Relaxed structures from a DFT study of a Si vacancy near the interface of SiO2 on 4H-SiC(11-20)

They can include metastable forms and reference structures, such as a clean host or a free molecule. Learned potentials proposed many of the starting structures, and made any amorphous part.

A periodic cell (C80H4O57Si105, charge -1, net moment 1 μB), relaxed in HSE06:
246
Lattice="10.6618 0 0 0 10.0772 0 0.455 0.5969 26.1351" pbc="T T T"
C 8.107 2.11 0.537
Si 2.802 0.144 0.636
C 2.828 2.069 0.596
C 6.406 9.519 0.571
Si 8.114 0.201 0.72
Si 4.572 5.179 0.744
C 4.551 7.067 0.67
C 10.054 7.214 0.748
Si 6.343 7.614 0.67
Si 1.027 2.631 0.786
Si 6.331 2.714 0.787
C 0.937 4.526 0.793
C 6.334 4.582 0.834
Si 9.923 5.345 0.809
C 1.084 9.507 0.753
Si 1.178 7.664 0.906
Si 5.441 0.143 2.123
Si 0.134 0.165 2.228
Si 3.699 2.659 2.204
Si 9.023 2.719 2.154
C 7.279 7.084 2.214
Si 9.046 7.767 2.243
C 3.673 9.608 2.197
C 9.028 9.654 2.22
C 0.121 2.048 2.269
C 5.46 2.024 2.261
C 3.683 4.543 2.254
C 9.03 4.61 2.283
Si 1.912 5.155 2.308
Si 7.251 5.207 2.324
Si 3.721 7.708 2.267
C 1.985 7.026 2.385
C 6.476 9.522 3.489
C 2.79 2.056 3.746
C 8.136 2.081 3.727
Si 2.82 0.169 3.764
Si 8.139 0.196 3.765
Si 6.341 2.642 3.807
Si 1.015 2.672 3.806
C 1.013 4.555 3.829
C 6.351 4.56 3.819
Si 4.578 5.185 3.801
Si 9.91 5.21 3.82
C 4.611 7.087 3.783
C 9.914 7.111 3.789
Si 1.037 7.721 3.838
Si 6.376 7.706 3.77
C 1.024 9.608 3.762
Si 0.134 0.163 5.316
C 0.126 2.056 5.333
C 5.458 2.173 5.336
Si 3.694 2.654 5.306
Si 9.013 2.689 5.302
C 3.675 4.567 5.328
C 9.016 4.577 5.339
Si 1.911 5.2 5.349
Si 7.235 5.2 5.348
C 7.25 7.1 5.314
Si 3.71 7.733 5.319
Si 9.016 7.735 5.321
C 3.548 9.565 5.305
C 9.011 9.623 5.302
C 1.917 7.089 5.356
Si 2.808 0.169 6.84
Si 8.106 0.178 6.835
C 2.786 2.061 6.846
C 8.129 2.069 6.845
C 4.584 7.093 6.849
Si 6.348 7.746 6.839
Si 1.016 2.682 6.869
Si 6.34 2.665 6.857
C 1.017 4.572 6.88
C 6.356 4.575 6.884
Si 4.58 5.2 6.856
Si 9.907 5.21 6.867
C 9.91 7.106 6.857
Si 1.026 7.732 6.87
C 1.01 9.618 6.866
C 6.41 9.578 6.964
C 5.453 2.065 8.408
C 10.784 2.066 8.414
Si 3.68 2.684 8.375
Si 9.009 2.689 8.384
C 3.686 4.573 8.396
C 9.02 4.578 8.398
Si 1.915 5.208 8.404
Si 7.245 5.211 8.4
C 1.918 7.103 8.403
C 7.251 7.098 8.387
Si 3.695 7.729 8.372
Si 9.017 7.737 8.386
C 3.678 9.613 8.389
C 9.018 9.623 8.387
Si 10.785 10.25 8.395
Si 5.453 10.25 8.368
C 2.783 2.06 9.909
C 8.114 2.067 9.927
Si 1.011 2.691 9.949
Si 6.337 2.687 9.937
C 1.026 4.579 9.947
C 6.357 4.576 9.941
Si 4.583 5.206 9.922
Si 9.914 5.212 9.919
C 4.59 7.099 9.902
C 9.921 7.107 9.921
Si 1.03 7.733 9.928
Si 6.364 7.736 9.909
C 1.012 9.624 9.939
C 6.336 9.623 9.938
Si 2.789 10.243 9.916
Si 8.112 10.247 9.911
Si 3.664 2.682 11.431
C 7.279 7.108 11.443
Si 3.703 7.717 11.423
C 5.438 2.07 11.488
C 10.767 2.083 11.514
Si 8.997 2.693 11.456
C 3.693 4.565 11.462
C 9.031 4.582 11.455
Si 1.928 5.213 11.473
Si 7.254 5.212 11.46
C 1.928 7.107 11.46
Si 9.048 7.739 11.451
C 3.674 9.606 11.461
C 9.003 9.626 11.454
Si 5.438 10.254 11.458
Si 10.777 10.261 11.47
C 2.728 2.038 12.914
C 4.649 7.04 12.897
Si 6.382 7.745 12.947
C 8.078 2.051 12.994
Si 6.324 2.69 13.033
C 1.078 4.625 13.048
C 6.376 4.574 13.019
Si 4.596 5.163 12.997
Si 9.947 5.235 12.961
C 9.953 7.117 12.999
Si 1.072 7.748 13.004
C 0.995 9.624 13.009
C 6.301 9.634 12.994
Si 2.761 10.235 12.985
Si 8.08 10.23 12.98
Si 1.011 2.727 13.058
Si 3.564 2.601 14.428
Si 8.972 2.737 14.434
Si 3.858 7.689 14.388
C 9.033 4.617 14.472
Si 7.281 5.308 14.489
C 2.075 7.214 14.527
C 7.259 7.168 14.498
Si 9.019 7.707 14.516
C 3.711 9.531 14.484
C 8.984 9.562 14.463
Si 10.692 10.222 14.503
C 5.352 2.049 14.564
C 10.716 2.044 14.591
C 3.721 4.504 14.584
Si 1.989 5.333 14.588
Si 5.441 10.228 14.573
H 8.49 9.937 15.366
H 2.876 2.096 15.633
O 4.756 7.277 15.729
O 0.959 5.069 15.818
O 9.696 6.93 15.843
O 3.053 9.487 15.792
O 6.193 9.476 15.832
O 5.472 2.7 15.86
O 6.428 5.018 15.854
Si 10.015 5.323 15.899
Si 1.782 8.417 15.947
O 0.557 9.47 15.857
O 0.329 2.442 15.98
O 8.451 2.353 15.961
Si 4.986 4.287 15.976
Si 6.291 7.832 15.962
Si 9.682 2.824 16.93
O 9.604 4.441 17.208
O 1.667 7.627 17.343
O 4.359 4.605 17.419
O 6.93 7.508 17.425
O 9.677 2.095 18.337
Si 1.726 7.811 18.94
Si 7.157 8.13 18.913
Si 4.548 4.287 18.98
O 8.6 8.877 18.981
O 3.296 8.064 19.227
O 5.853 9.06 19.16
O 3.983 2.831 19.296
O 0.62 8.929 19.336
O 6.11 4.325 19.36
O 3.729 10.454 19.625
O 1.398 6.491 19.827
Si 9.316 2.132 19.905
O 3.74 5.341 19.871
Si 4.403 9.038 19.867
Si 9.832 9.22 19.997
O 7.192 7.081 20.131
O 7.769 2.477 20.153
Si 3.307 1.758 20.261
O 1.716 1.993 20.273
O 9.68 0.675 20.445
O 10.177 3.214 20.732
Si 6.871 3.712 20.651
Si 2.466 5.72 20.78
Si 0.995 2.993 21.318
O 7.733 4.884 21.326
O 1.752 4.415 21.383
O 9.755 8.423 21.389
O 4.581 8.664 21.425
Si 7.176 6.371 21.583
O 3.736 1.793 21.811
O 5.804 3.267 21.753
O 3.022 6.62 22.008
O 5.661 6.388 22.158
Si 4.404 7.381 22.394
Si 5.017 2.223 22.679
O 8.12 7.029 22.709
O 1.017 2.328 22.797
Si 9.01 8.369 22.816
O 5.941 0.953 22.968
O 8.023 9.604 23.104
Si 7.224 0.673 23.916
O 8.105 2.034 23.947
O 4.391 7.887 23.918
O 4.542 2.903 24.048
O 10.14 8.282 23.973
O 10.052 3.778 24.075
Si 0.868 3.143 24.187
O 2.239 4.019 24.357
O 7.605 4.557 24.458
Si 8.659 3.307 24.783
Si 3.648 3.657 25.148
O 6.497 10.437 25.345
Si 3.961 8.341 25.4
Si 10.306 8.973 25.423
Si 7.769 5.781 25.538
O 7.442 7.396 25.473
O 0.966 9.95 25.547
O 3.877 9.978 25.495
O 9.149 10.103 25.529
O 0.773 2.451 25.646
O 4.326 5.083 25.552
H 6.027 2.871 25.747
O 9.377 5.637 25.71
O 2.473 7.739 25.718
H 1.919 5.524 26.061

A periodic cell (C80H4O57Si105, charge -2, net moment 2 μB), relaxed in HSE06:
246
Lattice="10.6618 0 0 0 10.0772 0 0.455 0.5969 26.1351" pbc="T T T"
C 8.108 2.107 0.536
Si 2.811 0.14 0.639
C 2.83 2.069 0.595
C 6.39 9.526 0.572
Si 8.102 0.19 0.733
Si 4.576 5.181 0.749
C 4.553 7.067 0.673
C 10.056 7.214 0.748
Si 6.349 7.624 0.684
Si 1.03 2.63 0.794
Si 6.329 2.71 0.788
C 0.938 4.525 0.795
C 6.335 4.578 0.835
Si 9.922 5.346 0.815
C 1.093 9.509 0.751
Si 1.179 7.666 0.907
Si 5.467 0.126 2.177
Si 0.131 0.158 2.227
Si 3.708 2.657 2.204
Si 9.022 2.712 2.159
C 7.28 7.073 2.215
Si 9.037 7.772 2.246
C 3.672 9.609 2.194
C 9.039 9.656 2.218
C 0.125 2.045 2.27
C 5.459 2.026 2.255
C 3.683 4.542 2.255
C 9.033 4.603 2.284
Si 1.914 5.156 2.311
Si 7.254 5.213 2.326
Si 3.723 7.713 2.273
C 1.983 7.025 2.385
C 6.411 9.577 3.562
C 2.791 2.054 3.746
C 8.137 2.074 3.722
Si 2.816 0.163 3.751
Si 8.069 0.168 3.752
Si 6.351 2.638 3.789
Si 1.012 2.668 3.806
C 1.013 4.552 3.83
C 6.352 4.559 3.819
Si 4.587 5.195 3.797
Si 9.906 5.209 3.821
C 4.616 7.09 3.781
C 9.913 7.109 3.791
Si 1.032 7.719 3.837
Si 6.375 7.79 3.761
C 1.021 9.607 3.765
Si 0.114 0.158 5.312
C 0.124 2.053 5.334
C 5.458 2.234 5.335
Si 3.678 2.667 5.303
Si 9.005 2.681 5.295
C 3.677 4.574 5.328
C 9.013 4.574 5.34
Si 1.909 5.2 5.347
Si 7.233 5.217 5.342
C 7.242 7.111 5.311
Si 3.715 7.72 5.314
Si 9.004 7.741 5.319
C 3.507 9.548 5.306
C 8.998 9.623 5.3
C 1.915 7.086 5.357
Si 8.067 0.159 6.833
C 2.787 2.059 6.849
C 8.128 2.063 6.847
Si 6.35 7.791 6.836
Si 2.803 0.166 6.85
Si 1.013 2.679 6.867
Si 6.351 2.668 6.87
C 1.016 4.569 6.882
C 6.358 4.578 6.886
Si 4.586 5.207 6.856
Si 9.904 5.21 6.863
C 4.586 7.096 6.852
C 9.909 7.104 6.859
Si 1.022 7.73 6.868
C 1.006 9.617 6.867
C 6.384 9.597 6.954
C 5.455 2.062 8.415
C 10.785 2.063 8.417
Si 3.686 2.681 8.374
Si 9.008 2.683 8.379
C 3.688 4.572 8.397
C 9.021 4.573 8.4
Si 1.916 5.207 8.4
Si 7.247 5.216 8.399
C 1.918 7.102 8.405
C 7.251 7.094 8.391
Si 3.697 7.73 8.367
Si 9.013 7.738 8.383
C 3.681 9.613 8.396
C 9.022 9.623 8.391
Si 5.474 10.235 8.355
Si 10.78 10.244 8.395
C 2.785 2.058 9.912
C 8.115 2.064 9.93
Si 1.012 2.688 9.946
Si 6.338 2.684 9.936
C 1.028 4.577 9.949
C 6.358 4.574 9.945
Si 4.586 5.206 9.919
Si 9.915 5.211 9.915
C 4.591 7.098 9.904
C 9.923 7.104 9.925
Si 1.03 7.732 9.925
Si 6.367 7.739 9.904
C 1.016 9.624 9.944
Si 2.794 10.241 9.915
Si 8.111 10.241 9.907
C 6.334 9.623 9.958
Si 3.666 2.68 11.43
C 7.28 7.106 11.448
Si 3.706 7.716 11.42
Si 9.049 7.738 11.449
C 5.439 2.068 11.494
C 10.768 2.082 11.517
Si 8.997 2.691 11.453
C 3.695 4.564 11.464
C 9.033 4.58 11.457
Si 1.93 5.212 11.47
Si 7.255 5.211 11.458
C 1.93 7.105 11.463
C 3.676 9.605 11.468
C 9.005 9.624 11.459
Si 5.442 10.251 11.462
Si 10.779 10.258 11.468
C 2.729 2.037 12.917
C 4.652 7.039 12.899
Si 6.385 7.745 12.946
C 8.079 2.049 12.997
Si 6.325 2.689 13.034
C 1.079 4.624 13.05
C 6.377 4.573 13.023
Si 4.598 5.163 12.994
Si 9.948 5.234 12.958
C 9.955 7.116 13.002
Si 1.073 7.747 13.001
C 0.997 9.623 13.013
C 6.303 9.634 13.005
Si 2.764 10.234 12.986
Si 8.082 10.228 12.98
Si 1.012 2.725 13.056
Si 3.566 2.6 14.428
Si 8.973 2.735 14.432
Si 3.861 7.689 14.388
C 9.034 4.616 14.474
Si 7.282 5.308 14.488
C 2.078 7.213 14.529
C 7.261 7.167 14.502
Si 9.021 7.706 14.514
C 3.713 9.53 14.488
C 8.986 9.561 14.466
Si 10.694 10.22 14.503
C 5.353 2.048 14.568
C 10.716 2.043 14.592
C 3.723 4.504 14.585
Si 1.991 5.332 14.585
Si 5.444 10.227 14.576
H 8.492 9.935 15.369
H 2.88 2.099 15.635
O 4.758 7.277 15.732
O 0.961 5.069 15.819
O 9.698 6.929 15.847
O 3.055 9.486 15.797
O 6.192 9.477 15.842
O 5.474 2.701 15.865
O 6.43 5.018 15.856
Si 10.016 5.323 15.896
Si 1.784 8.416 15.945
O 0.559 9.471 15.86
O 0.331 2.441 15.984
O 8.452 2.354 15.963
Si 4.988 4.288 15.974
Si 6.293 7.832 15.962
Si 9.683 2.825 16.93
O 9.608 4.442 17.209
O 1.669 7.626 17.343
O 4.361 4.606 17.418
O 6.931 7.509 17.428
O 9.675 2.099 18.339
Si 1.729 7.812 18.938
Si 7.159 8.132 18.914
Si 4.552 4.287 18.978
O 8.602 8.879 18.984
O 3.3 8.068 19.224
O 5.855 9.064 19.162
O 3.985 2.832 19.295
O 0.622 8.93 19.333
O 6.115 4.322 19.355
O 3.73 10.457 19.625
O 1.403 6.492 19.825
Si 9.319 2.135 19.909
O 3.746 5.344 19.868
Si 4.405 9.041 19.87
Si 9.836 9.22 20.001
O 7.192 7.081 20.129
O 7.772 2.48 20.159
Si 3.312 1.76 20.265
O 1.72 1.994 20.276
O 9.685 0.677 20.443
O 10.183 3.217 20.73
Si 6.872 3.716 20.653
Si 2.473 5.722 20.779
Si 1 2.994 21.324
O 7.736 4.89 21.322
O 1.756 4.416 21.376
O 9.766 8.422 21.389
O 4.581 8.666 21.425
Si 7.179 6.376 21.585
O 5.796 3.279 21.747
O 3.744 1.794 21.811
O 3.027 6.623 22.004
O 5.662 6.391 22.154
Si 4.407 7.385 22.402
Si 5.024 2.227 22.684
O 8.124 7.038 22.702
O 1.021 2.331 22.799
Si 9.017 8.377 22.821
O 5.959 0.963 22.951
O 8.034 9.618 23.08
Si 7.235 0.678 23.916
O 8.111 2.044 23.938
O 4.392 7.888 23.92
O 4.542 2.907 24.045
O 10.143 8.289 23.974
O 10.055 3.78 24.072
Si 0.871 3.147 24.194
O 2.245 4.019 24.351
O 7.612 4.565 24.455
Si 8.661 3.31 24.794
Si 3.651 3.658 25.157
O 6.499 10.427 25.325
Si 3.967 8.344 25.411
Si 10.3 8.977 25.434
Si 7.768 5.784 25.548
O 7.438 7.397 25.471
O 0.96 9.954 25.547
O 3.881 9.98 25.486
O 9.138 10.103 25.523
O 0.777 2.454 25.648
O 4.329 5.085 25.551
H 6.034 2.873 25.739
O 9.379 5.636 25.712
O 2.475 7.741 25.715
H 1.921 5.525 26.065

A periodic cell (C80H4O57Si105, charge -3, net moment 1 μB), relaxed in HSE06:
246
Lattice="10.6618 0 0 0 10.0772 0 0.455 0.5969 26.1351" pbc="T T T"
C 8.104 2.107 0.54
Si 2.812 0.142 0.647
C 2.826 2.07 0.598
C 6.386 9.528 0.578
Si 8.097 0.19 0.741
C 4.553 7.067 0.676
C 10.056 7.213 0.75
Si 6.35 7.626 0.692
Si 1.027 2.631 0.806
Si 6.323 2.707 0.807
C 0.936 4.526 0.798
C 6.331 4.576 0.837
Si 4.575 5.18 0.758
Si 9.919 5.344 0.824
C 1.093 9.51 0.754
Si 1.178 7.667 0.913
Si 5.466 0.127 2.195
Si 0.13 0.161 2.233
Si 3.709 2.656 2.218
Si 9.012 2.71 2.176
C 7.286 7.065 2.208
C 3.67 9.609 2.198
C 9.04 9.657 2.217
C 0.12 2.046 2.276
C 5.455 2.025 2.266
C 3.681 4.543 2.258
C 9.031 4.6 2.287
Si 1.914 5.156 2.318
Si 7.252 5.21 2.333
Si 3.723 7.715 2.281
Si 9.033 7.773 2.25
C 1.982 7.026 2.387
C 6.421 9.551 3.549
C 2.788 2.059 3.749
C 8.123 2.073 3.728
Si 2.815 0.174 3.756
Si 8.058 0.168 3.758
Si 6.311 2.633 3.847
Si 1.017 2.67 3.814
C 1.009 4.554 3.833
C 6.356 4.566 3.813
Si 4.589 5.192 3.808
Si 9.903 5.207 3.826
C 4.617 7.088 3.782
C 9.912 7.108 3.791
Si 1.029 7.723 3.841
Si 6.38 7.781 3.762
C 1.019 9.609 3.765
Si 0.111 0.159 5.314
C 0.121 2.053 5.336
C 5.437 2.174 5.334
Si 3.734 2.666 5.304
Si 8.995 2.672 5.297
C 3.66 4.586 5.329
C 9.011 4.569 5.342
Si 1.91 5.206 5.348
Si 7.227 5.21 5.344
C 7.246 7.101 5.313
Si 3.719 7.718 5.316
Si 9 7.739 5.32
C 3.495 9.542 5.303
C 8.999 9.619 5.3
C 1.91 7.092 5.358
Si 2.807 0.176 6.845
C 2.786 2.063 6.846
C 8.116 2.056 6.844
Si 6.313 2.654 6.811
Si 4.59 5.201 6.847
Si 6.359 7.782 6.843
Si 8.055 10.226 6.831
Si 1.018 2.678 6.863
C 1.014 4.569 6.882
C 6.361 4.577 6.893
Si 9.902 5.206 6.861
C 4.589 7.091 6.853
C 9.909 7.102 6.86
Si 1.021 7.733 6.866
C 1.008 9.618 6.868
C 6.4 9.56 6.967
Si 5.484 10.225 8.334
C 5.454 2.054 8.406
C 10.782 2.061 8.416
Si 3.691 2.674 8.363
Si 9 2.675 8.365
C 3.688 4.567 8.397
C 9.022 4.565 8.401
Si 1.919 5.204 8.394
Si 7.247 5.207 8.393
C 1.92 7.099 8.404
C 7.259 7.077 8.402
Si 3.701 7.729 8.36
Si 9.011 7.736 8.381
C 3.684 9.61 8.392
C 9.03 9.62 8.394
Si 10.782 10.244 8.392
C 2.784 2.055 9.912
C 8.113 2.058 9.928
Si 1.012 2.684 9.937
Si 6.335 2.675 9.918
C 1.029 4.573 9.948
C 6.357 4.565 9.946
Si 4.588 5.201 9.91
Si 9.915 5.205 9.908
C 4.593 7.094 9.903
C 9.927 7.099 9.925
Si 1.033 7.73 9.919
Si 6.371 7.736 9.896
C 1.021 9.62 9.944
Si 2.799 10.238 9.907
Si 8.111 10.236 9.9
C 6.336 9.619 9.96
Si 3.667 2.675 11.422
Si 8.996 2.686 11.444
Si 7.255 5.206 11.45
C 7.282 7.101 11.45
Si 3.709 7.713 11.412
Si 9.05 7.734 11.442
C 5.439 2.063 11.492
C 10.767 2.078 11.517
C 3.695 4.56 11.463
C 9.033 4.575 11.456
Si 1.931 5.208 11.463
C 1.933 7.101 11.463
C 3.679 9.601 11.467
C 9.007 9.62 11.458
Si 5.446 10.247 11.455
Si 10.78 10.254 11.461
C 2.729 2.033 12.916
C 4.654 7.035 12.899
Si 6.387 7.742 12.94
C 8.079 2.045 12.995
Si 1.012 2.72 13.049
Si 6.324 2.684 13.025
C 1.08 4.62 13.049
C 6.378 4.569 13.023
Si 4.599 5.159 12.987
Si 9.949 5.229 12.951
C 9.957 7.111 13.001
Si 1.075 7.744 12.995
C 0.999 9.619 13.012
C 6.305 9.63 13.006
Si 2.766 10.229 12.979
Si 8.083 10.223 12.974
Si 3.567 2.596 14.422
Si 8.973 2.731 14.427
Si 3.863 7.685 14.383
C 9.035 4.612 14.472
Si 7.282 5.304 14.484
C 2.079 7.209 14.527
C 7.263 7.164 14.502
Si 9.023 7.702 14.509
C 3.716 9.527 14.485
C 8.988 9.557 14.465
Si 10.696 10.216 14.497
C 5.353 2.045 14.565
C 10.716 2.039 14.59
C 3.724 4.501 14.583
Si 1.991 5.328 14.579
Si 5.446 10.224 14.57
H 8.494 9.931 15.368
H 2.886 2.1 15.636
O 4.758 7.276 15.733
O 0.963 5.068 15.818
O 9.698 6.927 15.847
O 3.056 9.484 15.796
O 6.191 9.476 15.843
O 5.478 2.699 15.863
O 6.431 5.017 15.856
Si 10.017 5.321 15.889
Si 1.785 8.414 15.938
O 0.56 9.469 15.859
O 0.332 2.437 15.984
O 8.453 2.353 15.962
Si 4.989 4.284 15.967
Si 6.294 7.831 15.957
Si 9.684 2.825 16.924
O 9.611 4.442 17.207
O 1.67 7.628 17.341
O 4.364 4.601 17.416
O 6.93 7.511 17.428
O 9.674 2.103 18.337
Si 1.729 7.816 18.934
Si 7.158 8.132 18.913
Si 4.554 4.289 18.975
O 8.601 8.881 18.987
O 3.298 8.077 19.224
O 5.855 9.066 19.165
O 3.98 2.838 19.302
O 0.62 8.932 19.332
O 6.116 4.32 19.354
O 3.736 10.463 19.625
O 1.406 6.495 19.822
Si 9.322 2.14 19.907
O 3.75 5.352 19.86
Si 4.406 9.045 19.872
Si 9.835 9.222 20.004
O 7.19 7.08 20.126
O 7.775 2.485 20.162
Si 3.314 1.763 20.273
O 1.722 1.991 20.283
O 9.687 0.681 20.439
O 10.188 3.221 20.727
Si 6.87 3.718 20.657
Si 2.477 5.725 20.776
Si 1.002 2.995 21.33
O 7.734 4.894 21.321
O 1.763 4.417 21.366
O 9.77 8.427 21.392
O 4.578 8.669 21.427
Si 7.178 6.381 21.587
O 5.791 3.283 21.744
O 3.749 1.792 21.816
O 3.028 6.626 22
O 5.661 6.398 22.151
Si 4.406 7.39 22.41
Si 5.027 2.231 22.694
O 8.126 7.047 22.696
O 1.02 2.338 22.803
Si 9.019 8.386 22.827
O 5.967 0.971 22.95
O 8.035 9.628 23.071
Si 7.243 0.685 23.924
O 8.115 2.052 23.937
O 4.387 7.894 23.922
O 4.539 2.916 24.045
O 10.144 8.296 23.977
O 10.053 3.782 24.072
Si 0.869 3.154 24.205
O 2.246 4.021 24.348
O 7.614 4.571 24.454
Si 8.659 3.315 24.808
Si 3.649 3.66 25.169
O 6.5 10.425 25.322
Si 3.967 8.347 25.423
Si 10.296 8.981 25.445
O 7.433 7.397 25.468
O 3.88 9.983 25.487
O 9.129 10.104 25.521
O 4.327 5.089 25.552
Si 7.763 5.784 25.559
O 0.954 9.96 25.55
O 0.774 2.458 25.652
H 6.035 2.876 25.748
O 9.376 5.636 25.716
O 2.474 7.746 25.714
H 1.921 5.527 26.069

A periodic cell (C80H4O57Si105, charge -4), relaxed in HSE06:
246
Lattice="10.6618 0 0 0 10.0772 0 0.455 0.5969 26.1351" pbc="T T T"
C 8.103 2.107 0.539
C 2.826 2.067 0.602
C 6.38 9.529 0.577
Si 2.815 0.135 0.663
Si 8.09 0.187 0.744
C 4.551 7.064 0.678
C 10.054 7.212 0.748
Si 6.346 7.628 0.696
Si 1.029 2.629 0.815
Si 6.321 2.705 0.814
C 0.936 4.524 0.798
C 6.329 4.574 0.839
Si 4.572 5.178 0.767
Si 9.919 5.343 0.828
C 1.094 9.508 0.753
Si 1.178 7.666 0.92
Si 5.459 0.126 2.21
Si 0.13 0.155 2.236
Si 3.706 2.647 2.235
Si 9.017 2.709 2.181
C 7.284 7.065 2.205
C 3.666 9.606 2.207
C 9.041 9.658 2.207
C 0.121 2.042 2.276
C 5.456 2.025 2.271
C 3.679 4.538 2.261
C 9.031 4.599 2.287
Si 1.914 5.153 2.326
Si 7.251 5.213 2.336
Si 3.722 7.718 2.293
Si 9.03 7.775 2.254
C 1.98 7.023 2.389
C 6.441 9.55 3.534
C 8.129 2.074 3.727
Si 2.826 0.14 3.818
Si 8.064 0.168 3.756
C 2.789 2.046 3.755
Si 1.025 2.66 3.818
C 1.006 4.545 3.833
C 6.357 4.572 3.81
Si 4.585 5.199 3.816
Si 9.905 5.206 3.828
C 4.611 7.091 3.787
C 9.908 7.106 3.789
Si 6.37 7.785 3.767
C 1.005 9.607 3.753
Si 6.318 2.638 3.852
Si 1.029 7.726 3.85
Si 0.117 0.148 5.314
C 0.122 2.047 5.338
C 5.459 2.194 5.336
Si 3.744 2.647 5.305
Si 9 2.67 5.298
C 3.659 4.576 5.33
C 9.01 4.567 5.343
Si 1.909 5.202 5.349
Si 7.225 5.212 5.344
C 7.244 7.103 5.313
Si 8.998 7.74 5.319
Si 3.698 7.787 5.317
C 3.543 9.56 5.305
C 9 9.618 5.301
C 1.902 7.071 5.359
C 2.787 2.05 6.844
C 8.123 2.057 6.847
Si 6.321 2.659 6.808
Si 4.587 5.209 6.84
C 4.584 7.095 6.849
Si 6.351 7.789 6.837
Si 2.821 10.219 6.784
Si 8.063 10.226 6.834
Si 1.027 2.668 6.861
C 1.012 4.559 6.885
C 6.363 4.583 6.898
Si 9.904 5.204 6.859
C 9.905 7.099 6.863
Si 1.02 7.735 6.858
C 0.997 9.617 6.88
C 6.425 9.561 6.982
Si 3.689 2.666 8.35
Si 3.701 7.732 8.349
Si 5.48 10.225 8.32
C 5.455 2.054 8.405
C 10.784 2.058 8.419
Si 9.004 2.674 8.364
C 3.688 4.563 8.395
C 9.022 4.564 8.403
Si 1.92 5.202 8.388
Si 7.247 5.211 8.392
C 1.919 7.097 8.404
C 7.258 7.078 8.405
Si 9.009 7.739 8.377
C 3.683 9.607 8.385
C 9.034 9.62 8.404
Si 10.783 10.238 8.388
C 2.785 2.052 9.911
C 8.112 2.058 9.93
Si 1.015 2.682 9.932
Si 6.334 2.674 9.912
C 1.029 4.571 9.95
C 6.356 4.564 9.948
Si 4.587 5.2 9.902
Si 9.916 5.205 9.904
C 4.592 7.092 9.903
C 9.928 7.098 9.928
Si 1.034 7.729 9.913
Si 6.368 7.738 9.891
C 1.024 9.618 9.948
Si 2.802 10.234 9.891
Si 8.107 10.234 9.895
C 6.332 9.619 9.963
Si 3.666 2.673 11.416
Si 8.995 2.684 11.44
Si 7.254 5.206 11.445
Si 3.709 7.713 11.406
Si 9.049 7.734 11.438
C 5.438 2.062 11.493
C 10.766 2.076 11.518
C 3.695 4.558 11.463
C 9.032 4.574 11.457
Si 1.931 5.207 11.458
C 1.933 7.099 11.464
C 7.282 7.1 11.451
C 3.678 9.6 11.466
C 9.006 9.619 11.46
Si 5.443 10.245 11.451
Si 10.781 10.252 11.456
C 2.728 2.031 12.915
Si 9.948 5.229 12.947
C 4.653 7.034 12.899
Si 6.386 7.742 12.936
C 8.078 2.043 12.997
Si 1.011 2.719 13.045
Si 6.323 2.683 13.022
C 1.079 4.619 13.049
C 6.377 4.568 13.024
Si 4.598 5.158 12.981
C 9.957 7.11 13.003
Si 1.075 7.743 12.99
C 0.999 9.618 13.014
C 6.305 9.629 13.009
Si 2.766 10.228 12.973
Si 8.083 10.222 12.971
Si 3.565 2.595 14.418
Si 8.972 2.73 14.424
Si 3.862 7.685 14.379
C 9.034 4.612 14.473
Si 7.28 5.304 14.481
C 2.079 7.209 14.528
C 7.262 7.164 14.503
Si 9.022 7.702 14.506
C 3.715 9.526 14.484
C 8.987 9.557 14.466
Si 10.695 10.215 14.494
C 5.352 2.044 14.565
C 10.715 2.038 14.59
C 3.722 4.5 14.582
Si 1.989 5.327 14.574
Si 5.446 10.223 14.567
H 8.493 9.93 15.369
H 2.886 2.101 15.635
O 4.756 7.277 15.735
O 0.962 5.07 15.819
O 9.695 6.927 15.849
O 3.054 9.485 15.796
O 6.188 9.477 15.847
O 5.479 2.699 15.864
O 6.429 5.018 15.857
Si 10.017 5.322 15.885
Si 1.784 8.415 15.932
O 0.558 9.47 15.862
O 0.333 2.436 15.987
O 8.453 2.354 15.964
Si 4.988 4.284 15.961
Si 6.292 7.832 15.953
Si 9.685 2.828 16.922
O 9.613 4.444 17.207
O 1.67 7.631 17.34
O 4.364 4.599 17.414
O 6.925 7.514 17.429
O 9.673 2.109 18.338
Si 1.728 7.818 18.931
Si 7.154 8.135 18.912
Si 4.554 4.288 18.972
O 8.598 8.884 18.99
O 3.297 8.077 19.226
O 5.853 9.071 19.167
O 3.985 2.835 19.301
O 0.619 8.933 19.331
O 6.116 4.323 19.353
O 3.728 10.463 19.626
O 1.405 6.497 19.819
Si 9.322 2.144 19.908
O 3.747 5.349 19.857
Si 4.403 9.047 19.875
Si 9.834 9.224 20.006
O 7.186 7.082 20.124
O 7.775 2.49 20.163
Si 3.316 1.765 20.277
O 1.724 1.999 20.285
O 9.687 0.684 20.437
O 10.189 3.223 20.727
Si 6.868 3.722 20.66
Si 2.477 5.728 20.774
Si 1.002 2.998 21.337
O 7.732 4.9 21.318
O 1.759 4.422 21.364
O 9.773 8.429 21.392
O 4.576 8.673 21.428
Si 7.176 6.387 21.589
O 5.785 3.289 21.741
O 3.754 1.791 21.817
O 3.028 6.632 21.994
O 5.657 6.403 22.148
Si 4.403 7.395 22.417
Si 5.031 2.234 22.7
O 8.126 7.055 22.69
O 1.022 2.339 22.805
Si 9.021 8.392 22.832
O 5.978 0.978 22.94
O 8.039 9.637 23.058
Si 7.25 0.69 23.928
O 8.117 2.059 23.932
O 4.381 7.898 23.924
O 4.539 2.918 24.045
O 10.145 8.301 23.976
O 10.055 3.781 24.068
Si 0.871 3.156 24.213
O 2.251 4.017 24.343
O 7.617 4.575 24.451
Si 8.661 3.32 24.817
Si 3.65 3.657 25.182
O 6.498 10.421 25.312
Si 3.965 8.347 25.435
O 7.431 7.397 25.465
Si 10.294 8.984 25.453
O 0.951 9.963 25.548
O 3.879 9.983 25.489
O 9.121 10.104 25.513
O 4.328 5.088 25.552
Si 7.761 5.785 25.566
O 0.774 2.46 25.654
H 6.038 2.877 25.75
O 9.376 5.632 25.716
O 2.47 7.746 25.712
H 1.924 5.527 26.073
